Relaxed surfaces of Ta7Ca6N14 (P-1)

Miller indices refer to the conventional cell with roughly a = 8.3 Å, b = 8.3 Å, c = 5.9 Å, alpha = 101.6°, beta = 95.8°, gamma = 120.0°. A slab's termination, or an adsorbate's site, needn't be the most stable one. Unless it was free, the lattice is the bulk crystal's, which may come from another functional.

A (-231) slab (30 Ca, 70 N and 35 Ta atoms), relaxed in r2SCAN:
135
Lattice="11.5286 0 0 5.1044 12.6851 0 0 0 24.5252" pbc="T T F"
Ca 11.287 2.365 7.542
N 8.583 6.738 7.5
Ca 3.359 7.938 7.477
Ca 10.2 11.281 7.511
Ca 2.399 0.537 7.558
N 4.775 1.309 7.627
N 2.189 3.068 7.614
Ca 8.719 4.289 7.628
Ca 6.146 6.046 7.589
N 15.089 10.418 7.593
N 12.456 12.275 7.616
N 11.123 4.846 7.654
N 3.771 5.411 7.734
N 6.002 8.525 7.655
N 7.689 10.812 7.743
N 8.955 1.824 7.803
N 6.384 3.63 7.757
N 12.716 7.101 7.824
N 5.15 12.666 7.803
Ta 6.824 1.535 7.93
Ta 4.241 3.327 7.875
Ta 13.147 5.072 7.919
Ta 10.64 6.976 7.936
Ta 8.086 8.672 7.937
N 10.154 8.969 7.873
Ta 5.566 10.536 7.914
Ta 14.445 12.313 7.861
N 4.286 3.389 9.777
N 14.496 12.366 9.827
N 6.818 1.537 9.862
N 13.226 5.114 9.866
N 10.688 6.97 9.86
N 8.116 8.801 9.861
N 5.57 10.57 9.854
Ta 0.055 0.136 9.992
N 2.201 0.357 10.009
N 11.183 2.207 9.975
Ca 10.768 4.54 10.038
N 5.918 5.732 10.016
N 3.431 7.584 9.951
Ca 5.775 8.074 10.034
Ca 14.667 9.923 9.963
N 9.843 11.224 9.979
Ca 12.141 11.707 9.994
Ca 4.47 0.947 10.094
Ta 9.108 1.853 10.053
Ca 1.956 2.682 10.099
Ta 6.513 3.801 10.095
N 8.519 3.906 10.055
Ta 3.849 5.557 10.076
Ta 12.842 7.351 10.078
Ta 10.308 9.129 10.06
N 12.377 9.37 10.077
Ta 7.774 10.984 10.085
N 0.045 0.005 12.091
N 8.909 1.767 12.147
N 6.399 3.622 12.114
N 3.846 5.472 12.09
N 7.648 10.823 12.141
Ca 6.564 1.266 12.246
Ta 11.072 2.101 12.224
Ca 10.379 6.627 12.204
N 12.732 7.178 12.152
Ca 7.895 8.385 12.209
N 10.195 8.986 12.172
Ta 2.125 0.318 12.257
Ta 8.56 3.931 12.301
Ca 13.069 4.765 12.28
Ta 5.979 5.714 12.269
Ta 3.333 7.615 12.265
Ta 12.369 9.358 12.263
Ca 5.314 10.332 12.316
Ta 9.875 11.102 12.261
Ca 14.358 12.09 12.321
N 4.259 0.56 12.435
N 1.706 2.41 12.412
N 10.724 4.265 12.378
N 8.059 6.026 12.434
N 5.561 7.894 12.384
N 14.542 9.731 12.353
N 12.005 11.539 12.373
Ta 4.255 0.475 14.449
Ta 1.591 2.231 14.43
Ca 6.148 3.35 14.426
Ca 3.634 5.085 14.432
Ta 5.435 7.732 14.44
N 12.36 9.347 14.448
Ta 11.895 11.366 14.447
N 2.186 0.299 14.509
Ca 8.864 1.492 14.487
N 11.114 2.125 14.47
Ta 10.525 4.179 14.472
N 5.903 5.675 14.516
Ta 8.049 5.896 14.533
Ca 12.596 7.009 14.532
N 3.366 7.493 14.547
Ta 14.429 9.588 14.465
Ca 7.433 10.643 14.491
N 8.449 3.825 14.55
Ca 10.07 8.794 14.562
N 9.778 11.133 14.575
N 6.407 0.918 14.659
N 3.818 2.642 14.748
N 12.815 4.494 14.663
N 10.241 6.351 14.698
N 7.639 8.147 14.671
N 5.093 9.916 14.664
N 14.05 11.747 14.665
Ta 6.485 0.959 16.606
Ta 12.808 4.496 16.595
Ta 7.642 8.181 16.611
Ta 5.123 10.045 16.588
Ta 14.097 11.74 16.589
Ta 3.863 2.705 16.65
N 10.678 4.208 16.722
N 8.059 6.051 16.722
Ta 10.292 6.404 16.664
N 14.583 9.748 16.653
N 12.021 11.616 16.702
N 4.333 0.62 16.791
N 1.72 2.402 16.768
N 5.519 7.905 16.782
N 8.509 1.186 16.871
Ca 10.914 1.743 16.897
N 5.915 2.964 16.911
N 3.329 4.723 16.898
N 12.281 6.442 16.909
N 9.648 8.299 16.932
N 7.207 10.192 16.87
Ca 7.062 12.671 16.936
Ca 8.345 3.667 16.983
Ca 5.705 5.495 16.967
Ca 3.008 7.436 17.014
Ca 9.85 10.779 17.048
N 16.154 11.978 17.025

A (001) slab (12 Ca, 28 N and 14 Ta atoms), relaxed in r2SCAN:
54
Lattice="8.3098 0 0 4.1575 7.193 0 0 0 26.233" pbc="T T F"
Ca 4.049 2.572 7.645
Ca 7.365 1.415 7.656
Ca 8.846 6.288 7.666
N 5.368 1.022 9.043
N 0.034 0.059 9.232
N 7.766 3.051 9.228
N 4.737 4.1 9.23
N 7.189 6.137 9.227
N 2.447 2.087 9.251
N 10.089 5.166 9.257
Ta 5.404 5.856 10.109
Ta 9.051 1.716 10.312
Ta 2.969 3.885 10.285
Ta 8.237 4.662 10.332
Ta 10.685 6.862 10.331
Ta 3.656 0.729 10.361
Ta 5.97 2.7 10.363
N 7.12 1.367 11.438
N 9.541 3.43 11.44
N 6.526 4.501 11.424
N 1.793 0.34 11.496
N 3.566 5.495 11.493
N 8.927 6.541 11.537
N 4.186 2.407 11.552
Ca 8.316 0.093 13.117
Ca 5.434 1.103 13.145
Ca 4.838 4.12 13.077
Ca 10.039 5.103 13.088
Ca 7.157 6.113 13.116
Ca 2.325 2.086 13.156
N 3.597 0.711 14.74
N 2.978 3.799 14.681
N 5.37 5.865 14.737
N 10.703 6.857 14.696
N 8.947 1.704 14.809
N 5.932 2.776 14.793
N 8.353 4.839 14.795
Ta 7.236 1.544 15.901
Ta 4.194 2.321 15.948
Ta 9.503 3.506 15.87
Ta 6.422 4.489 15.921
Ta 3.507 5.477 15.872
Ta 8.945 6.536 15.902
Ta 1.76 0.35 16.124
N 8.284 0.069 17.006
N 5.384 1.04 16.976
N 2.426 2.105 17.002
N 7.707 3.155 17.005
N 4.716 4.119 16.982
N 7.13 6.147 17.001
N 10.105 5.184 17.19
Ca 3.114 3.634 18.588
Ca 8.108 4.791 18.577
Ca 10.784 7.111 18.567
